Relaxed surfaces of Mn3Ir2AsNa (P4/nmm)

Miller indices refer to the conventional cell with roughly a = 3.9 Å, c = 14.5 Å. A slab's termination, or an adsorbate's site, needn't be the most stable one. Unless it was free, the lattice is the bulk crystal's, which may come from another functional.

A (001) slab (2 As, 4 Ir, 6 Mn and 2 Na atoms), relaxed in r2SCAN:
14
Lattice="3.9387 0 0 0 3.9387 0 0 0 27.1589" pbc="T T F"
Na 0 1.969 7.438
As 1.969 0 8.394
Mn 0 0 10.042
Mn 1.969 1.969 10.042
Ir 1.969 0 11.775
Ir 0 1.969 11.791
Mn 0 0 13.579
Mn 1.969 1.969 13.579
Ir 1.969 0 15.368
Ir 0 1.969 15.384
Mn 0 0 17.117
Mn 1.969 1.969 17.117
As 0 1.969 18.765
Na 1.969 0 19.721
